Relaxed structures from a DFT study of Mo5Al22 (Fdd2)

They can include metastable forms and reference structures, such as a clean host or a free molecule. Learned potentials proposed many of the starting structures, and made any amorphous part.

A crystal (Mo5Al22), relaxed in rev-vdW-DF2:
{"group": "Fdd2", "cell": {"a": 9.161, "b": 73.825, "c": 4.937}, "sites": [["Al", "16b", 0.0033, 0.3415, 0.9979], ["Al", "16b", 0.0214, 0.3956, 0.4364], ["Al", "16b", 0.0221, 0.2587, 0.672], ["Al", "16b", 0.0249, 0.0838, 0.4084], ["Al", "16b", 0.0397, 0.4812, 0.7516], ["Al", "16b", 0.0438, 0.3778, 0.9578], ["Al", "16b", 0.0666, 0.1757, 0.0075], ["Al", "16b", 0.0738, 0.2778, 0.1544], ["Al", "16b", 0.0823, 0.0642, 0.9231], ["Al", "16b", 0.105, 0.4633, 0.2493], ["Al", "16b", 0.1227, 0.2971, 0.6716], ["Mo", "8a", 0, 0, 0.7493], ["Mo", "16b", 0.0373, 0.359, 0.4861], ["Mo", "16b", 0.1057, 0.1952, 0.4988]]}
